Relaxed point defects in ZnP2 (P21/c)

Each is one defect in a periodic cell, named by the atoms that it adds and removes. Nearby atoms may have rearranged, and its site needn't be the most stable one. Unless it was free, the lattice is the bulk crystal's, which may come from another functional.

One interstitial Ni atom (NiP32Zn16, charge +1, atomic moments summing to 0.8 μB), relaxed in r2SCAN:
49
Lattice="7.1992 0 7.3583 1.6121 7.2645 -7.3586 -1.6121 7.2645 7.3586" pbc="T T T"
P 1.664 5.5 -4.421
Zn 1.717 9.059 -4.429
P 3.067 7.16 -4.213
Zn 3.901 6.584 -2.017
P 5.888 7.765 -1.565
Zn 0.917 1.865 -0.793
Zn 0.9 9.11 -0.783
P 0.858 12.676 -0.811
P 0.891 5.342 -0.733
P 2.345 3.723 -0.555
P 2.253 11.024 -0.53
P 2.16 7.123 -0.416
P 6.711 7.432 0.45
Ni 0.571 4.004 1.089
P 2.992 6.753 1.587
Zn 3.082 11.597 1.649
Zn 3.155 4.356 1.659
Zn 4.952 7.952 2.032
P 5.075 3.121 2.089
P 5.001 10.337 2.101
P 0.103 5.428 2.857
Zn 0.095 9.052 2.91
P 1.457 7.138 3.111
P 1.371 11.045 3.242
P 1.432 3.741 3.296
P 5.841 3.477 4.129
P 5.852 10.745 4.101
P 5.766 7.372 4.222
P 7.163 9.029 4.45
Zn 7.093 5.451 4.484
P 2.216 11.454 5.234
P 2.194 4.185 5.327
Zn 2.281 6.591 5.334
Zn 4.097 2.89 5.688
P 4.232 7.835 5.739
Zn 4.141 10.241 5.703
P 0.549 7.144 6.923
P 4.994 7.52 7.781
P 4.842 3.513 7.878
P 4.966 10.825 7.889
P 6.375 1.987 8.149
Zn 6.009 5.52 8.07
P 6.375 9.185 8.133
Zn 6.345 12.716 8.143
P 1.345 6.747 8.945
Zn 3.269 8.005 9.402
P 4.148 7.373 11.56
Zn 5.502 5.455 11.755
P 5.545 9.023 11.812

One interstitial Ni atom (NiP64Zn32, charge +2), relaxed in r2SCAN:
97
Lattice="7.1992 -7.2645 7.3583 7.1992 7.2645 7.3583 -10.4234 -7.2645 7.3589" pbc="T T T"
P 0.044 -1.775 2.903
P 1.452 -0.131 3.146
P -2.964 -3.773 4.125
Zn -1.69 -1.796 4.459
P 2.155 -3.099 5.26
Zn 2.283 -0.698 5.33
Zn 4.079 -4.355 5.687
Zn -4.665 -4.345 5.736
Zn 4.138 2.934 5.714
P 4.232 0.543 5.751
Zn -0.702 -5.413 6.574
P -0.755 -1.854 6.582
P 0.643 -3.509 6.815
P 0.562 -0.137 6.919
P -3.753 -7.119 7.805
P 5.025 -7.139 7.796
P 5.007 0.198 7.791
P 4.891 -3.795 7.892
P -3.799 -3.745 7.895
P 4.95 3.524 7.893
P -2.424 -5.412 8.135
P 6.336 -5.41 8.131
Zn -2.469 -1.824 8.147
Zn 6.094 -1.819 8.083
P 6.36 1.882 8.135
Zn 6.31 5.424 8.134
Ni 8.327 -2.859 8.576
P -7.464 -7.792 8.943
P 1.341 -7.796 8.946
P 1.353 -0.536 8.945
Zn 1.464 -2.94 9.003
Zn -5.505 -6.596 9.382
Zn 3.298 -6.594 9.405
Zn 3.269 0.718 9.401
P -5.298 -4.189 9.455
P 3.392 -4.196 9.453
P 3.444 3.108 9.453
P -1.541 -9.055 10.293
Zn 7.226 -5.568 10.266
Zn -1.5 -5.468 10.264
P -1.555 -1.763 10.278
P 7.271 -1.779 10.258
Zn 7.275 1.819 10.271
P -0.157 -7.38 10.512
P -0.147 -0.119 10.51
P 8.646 -0.088 10.51
P -0.247 -3.489 10.611
P 8.564 3.773 10.593
P 8.438 -3.565 10.678
P -4.586 -11.056 11.487
P -4.542 -3.78 11.493
P 4.216 -3.806 11.464
P 4.127 -7.169 11.592
P -4.669 -7.141 11.574
P 4.132 0.127 11.567
Zn -3.38 -9.075 11.781
P -3.244 -5.508 11.81
P 5.524 -5.523 11.827
Zn -3.289 -1.788 11.82
Zn 5.407 -1.818 11.789
P 5.544 1.766 11.813
P 0.549 -3.101 12.636
P 9.408 -3.083 12.618
P 0.599 -10.345 12.668
Zn 0.708 -7.932 12.69
Zn 0.694 -0.704 12.686
Zn 9.506 -0.677 12.701
Zn 2.493 -4.328 13.08
P 2.639 0.528 13.141
P 11.454 0.521 13.121
P 2.637 -6.725 13.155
Zn -2.379 -12.761 13.918
P -2.345 -9.078 13.946
Zn -2.337 -5.378 13.936
Zn 6.494 -5.43 13.939
P 6.466 -1.849 13.906
P -2.372 -1.86 13.952
P -1.055 -10.819 14.073
P 7.846 -3.505 14.146
P -0.963 -3.504 14.191
P -1.042 -7.346 14.274
P -1.05 -0.145 14.272
P 7.764 -0.127 14.273
P 3.447 -7.116 15.172
P 3.363 -3.742 15.248
P 4.764 -5.392 15.497
Zn 4.701 -1.834 15.483
P -0.248 -7.679 16.309
Zn 0.195 -10.003 16.411
Zn -0.123 -2.93 16.367
Zn 8.705 -2.921 16.369
Zn 1.728 -6.504 16.747
P 1.847 -4.13 16.803
Zn 5.698 -5.486 17.624
P 6.96 -3.496 18.004
P 2.527 -7.163 18.914
P 3.93 -5.516 19.145

One interstitial Ni atom (NiP64Zn32), relaxed in r2SCAN:
97
Lattice="7.1992 -7.2645 7.3583 7.1992 7.2645 7.3583 -10.4234 -7.2645 7.3589" pbc="T T T"
P 0.032 -1.796 2.94
P 1.433 -0.151 3.257
P -2.978 -3.789 4.124
Zn -1.713 -1.813 4.469
P 2.162 -3.107 5.285
Zn 2.311 -0.703 5.402
Zn -4.713 -4.337 5.71
Zn 4.123 -4.335 5.735
Zn 4.115 2.941 5.72
P 4.256 0.535 5.782
Zn -0.714 -5.423 6.581
P -0.764 -1.872 6.591
P 0.644 -3.52 6.831
P 0.546 -0.147 6.933
P 5.034 -7.15 7.801
P -3.761 -7.125 7.799
P 5.048 0.133 7.806
P -3.872 -3.754 7.887
P 4.998 -3.776 7.916
P 4.959 3.514 7.903
P 6.396 -5.465 8.124
P -2.457 -5.397 8.124
Zn -2.512 -1.848 8.132
Zn 6.323 -1.847 8.142
P 6.359 1.861 8.136
Zn 6.343 5.416 8.144
Ni -9.081 -6.541 8.614
P -7.404 -7.854 8.948
P 1.347 -7.803 8.946
P 1.347 -0.538 8.947
Zn 1.492 -2.947 9.004
Zn -5.5 -6.586 9.386
Zn 3.302 -6.571 9.394
P -5.379 -4.188 9.443
Zn 3.305 0.689 9.391
P 3.455 -4.167 9.454
P 3.438 3.094 9.452
P -1.575 -9.039 10.262
Zn -1.53 -5.479 10.254
P -1.571 -1.776 10.259
P 7.242 -1.758 10.275
Zn 7.287 1.783 10.267
Zn 7.247 -5.44 10.359
P -0.171 -7.387 10.497
P -0.164 -0.126 10.491
P 8.653 -0.117 10.51
P -0.254 -3.499 10.588
P 8.551 -3.482 10.612
P 8.557 3.755 10.618
P -4.595 -11.039 11.47
P -4.593 -3.786 11.467
P 4.211 -3.772 11.493
P -4.667 -7.151 11.573
P 4.133 -7.163 11.579
P 4.143 0.112 11.575
Zn -3.314 -9.059 11.813
P -3.267 -5.501 11.807
P 5.514 -5.497 11.832
Zn -3.325 -1.815 11.791
Zn 5.499 -1.794 11.822
P 5.547 1.762 11.811
P 0.542 -10.364 12.615
P 0.536 -3.113 12.616
P 9.359 -3.096 12.633
Zn 0.719 -0.717 12.635
Zn 0.669 -7.961 12.679
Zn 9.486 -0.694 12.694
P 2.621 -6.739 13.131
Zn 2.48 -4.338 13.08
P 2.636 0.526 13.133
P 11.444 0.522 13.135
Zn -2.336 -12.648 13.833
P -2.375 -9.126 13.939
Zn -2.333 -5.431 13.932
Zn 6.484 -5.425 13.949
P -2.386 -1.897 13.907
P 6.435 -1.874 13.948
P -0.971 -10.775 14.168
P -0.978 -3.533 14.166
P 7.845 -3.518 14.182
P -1.048 -0.174 14.158
P -1.059 -7.406 14.271
P 7.745 -0.148 14.28
P 3.422 -7.128 15.155
P 3.322 -3.752 15.255
P 4.731 -5.401 15.486
Zn 4.69 -1.849 15.491
P -0.274 -7.81 16.3
Zn -0.139 -10.224 16.364
Zn -0.167 -2.972 16.358
Zn 8.68 -2.946 16.364
Zn 1.677 -6.576 16.738
P 1.804 -4.169 16.805
Zn 5.679 -5.481 17.61
P 6.943 -3.495 17.951
P 2.514 -7.165 18.92
P 3.909 -5.506 19.128
